Relaxed structures: amorphous In81W19 oxide

A learned potential made each cell by melting and quenching, and DFT then relaxed it at 0 K.

A cell of the glass, with its volume free (In30O66W7), relaxed in r2SCAN+rVV10:
103
Lattice="11.1974 0 0 0 11.1974 0 0 0 11.1974" pbc="T T T"
O 10.027 6.997 0.033
In 5.223 8.289 0.057
O 7.124 4.138 0.204
O 4.611 10.421 0.188
O 7.434 8.725 0.61
W 10.869 5.629 0.921
In 10.415 9.011 0.858
In 2.457 10.291 0.886
O 9.14 2.275 1.109
W 5.487 0.819 1.246
In 10.943 1.48 1.6
O 1.659 2.315 1.722
O 1.249 5.972 1.675
O 0.429 10.716 1.674
O 4.501 5.447 1.809
In 7.9 3.67 2.053
O 9.681 5.052 2.098
O 6.542 10.839 2.076
O 3.914 0.475 2.209
O 5.482 8.439 2.191
O 6.076 2.244 2.268
O 2.896 8.989 2.394
O 8.982 9.795 2.443
W 7.36 8.85 2.524
O 11.117 8.239 2.726
O 7.888 7.245 3.145
In 1.788 7.426 3.104
O 6.482 4.64 3.522
W 4.594 5.032 3.513
In 4.524 9.949 3.533
O 3.873 3.415 3.648
In 1.997 2.235 3.747
In 10.767 10.107 3.653
O 11.182 1.091 3.786
O 8.313 2.738 3.826
O 3.178 6.119 4.041
O 6.681 9.457 4.167
O 0.811 3.979 4.366
In 6.374 2.333 4.479
O 2.691 10.922 4.635
O 5.351 0.446 4.919
In 9.527 1.567 4.946
In 7.528 6.103 4.922
O 9.558 5.46 5.001
O 0.863 6.726 4.985
O 3.561 8.696 5.035
O 5.335 6.006 5.149
O 9.283 10.615 5.234
W 0.056 5.201 5.421
O 0.539 9.595 5.561
O 2.289 2.059 5.779
In 7.112 10.712 5.883
O 5.191 3.001 6.034
W 2.3 9.788 5.982
O 7.712 1.553 6.126
In 3.654 6.91 6.1
O 7.828 7.781 6.271
O 10.338 2.896 6.377
In 4.11 1.307 6.457
O 7.405 4.808 6.597
O 5.684 9.42 6.818
In 10.001 9.754 7.048
In 5.377 4.703 7.134
In 0.805 1.923 7.187
O 0.262 5.183 7.237
O 3.333 5.224 7.218
O 2.409 8.254 7.152
In 8.492 3.271 7.328
O 2.801 10.886 7.361
O 5.536 6.883 7.685
W 6.747 8.215 7.693
O 11.124 0.162 7.822
O 8.072 9.954 7.843
O 10.903 8.323 8.199
O 5.07 0.851 8.27
O 1.869 2.738 8.681
In 2.039 4.784 8.754
In 10.145 6.497 8.8
O 8.084 7.301 8.912
O 8.249 2.02 8.963
O 5.861 4.083 9.068
O 9.102 4.661 9.086
In 1.671 8.088 9.172
In 4.151 10.495 9.272
O 6.116 9.141 9.376
In 6.199 2.072 9.497
O 0.904 6.253 9.647
O 3.533 8.59 9.847
In 0.297 11.015 9.825
In 7.302 5.593 9.86
In 7.755 10.165 10.125
O 2.39 0.298 10.298
In 9.491 2.877 10.371
O 0.059 1.708 10.624
O 2.93 4.317 10.599
O 5.569 6.373 10.644
O 9.681 10.312 10.605
In 2.261 2.363 10.824
O 0.975 9.209 10.794
O 6.746 0.646 10.915
O 11.052 4.246 11.036
O 4.676 2.186 11.153
In 4.891 4.445 11.157

A cell of the glass, with its volume free (In30O66W7), relaxed in r2SCAN+rVV10:
103
Lattice="11.1367 0 0 0 11.1367 0 0 0 11.1367" pbc="T T T"
O 4.254 10.605 0.08
O 6.962 11.08 0.258
In 8.567 1.374 0.376
O 5.429 5.124 0.363
O 10.801 6.121 0.452
O 9.485 9.456 0.578
O 10.254 2.988 0.731
In 3.533 3.798 0.697
In 5.058 7.066 0.809
In 1.586 6.67 0.86
O 3.189 8.097 0.874
In 7.559 9.26 1.234
In 5.488 1.221 1.293
O 8.359 5.41 1.477
O 10.448 0.71 1.738
In 0.126 9.84 1.723
O 7.325 2.148 1.837
O 2.404 5.001 1.802
In 6.806 4.145 1.876
O 5.745 8.623 1.977
In 3.921 9.656 2.193
O 4.84 3.192 2.288
In 10.046 6.331 2.434
W 10.745 2.429 2.457
O 0.634 7.733 2.462
O 1.361 2.102 2.82
O 8.479 8.022 2.83
O 4.41 0.393 2.867
O 10.982 4.307 2.88
O 7.92 10.65 2.89
O 1.946 10.198 2.982
O 4.88 6.368 3.071
O 9.54 2.249 3.747
In 1.86 4.214 3.653
O 10.589 9.548 3.829
O 6.906 4.569 3.963
In 2.738 0.814 4.107
In 7.443 6.632 4.068
W 8.797 9.69 4.088
In 5.154 3.437 4.347
O 2.46 6.165 4.26
In 1.4 8.596 4.341
O 9.414 6.106 4.436
O 3.686 8.569 4.386
O 3.182 2.807 4.656
W 4.11 6.753 4.658
O 6.144 1.822 5.127
O 7.78 8.715 5.233
In 8.176 1.874 5.287
O 8.923 11.03 5.343
O 5.922 6.944 5.419
O 0.987 0.852 5.491
O 0.978 4.011 5.512
O 4.366 4.969 5.647
In 10.251 4.726 5.661
O 0.578 7.222 5.694
O 3.537 0.263 6.095
O 9.234 3.173 6.42
O 1.722 9.531 6.351
In 2.589 3.461 6.669
O 3.631 7.273 6.688
In 6.014 5.561 6.945
In 3.887 9.375 6.879
In 5.44 1.126 6.966
O 9.88 8.861 6.955
In 7.943 10.043 7.035
W 1.396 0.142 7.08
O 7.688 1.056 7.333
W 11.003 7.515 7.302
O 5.831 9.993 7.308
O 10.099 5.988 7.398
O 4.218 2.81 7.736
O 7.291 7.289 7.719
O 2.227 5.222 7.785
O 6.903 3.996 7.851
O 1.558 1.92 7.959
O 11.055 10.851 7.962
In 8.603 2.7 8.352
W 3.14 6.545 8.543
O 1.322 7.649 8.463
O 2.722 10.819 8.528
O 4.813 5.719 8.679
O 5.421 0.871 9.015
O 3.899 8.365 8.978
O 10.264 3.806 9.147
O 8.041 9.634 9.094
W 7.976 7.537 9.316
O 9.785 7.803 9.298
In 3.517 1.593 9.36
In 6.003 4.012 9.71
In 5.942 10.196 9.696
In 0.352 2.337 9.826
In 10.149 10.016 9.795
O 9.828 0.996 9.882
O 7.863 5.859 9.913
In 2.733 9.513 10.247
O 7.83 3.105 10.346
O 2.786 6.127 10.292
O 6.607 8.148 10.549
O 2.172 2.476 10.724
O 4.848 2.602 10.798
In 9.43 4.727 10.854
O 0.85 9.836 10.882
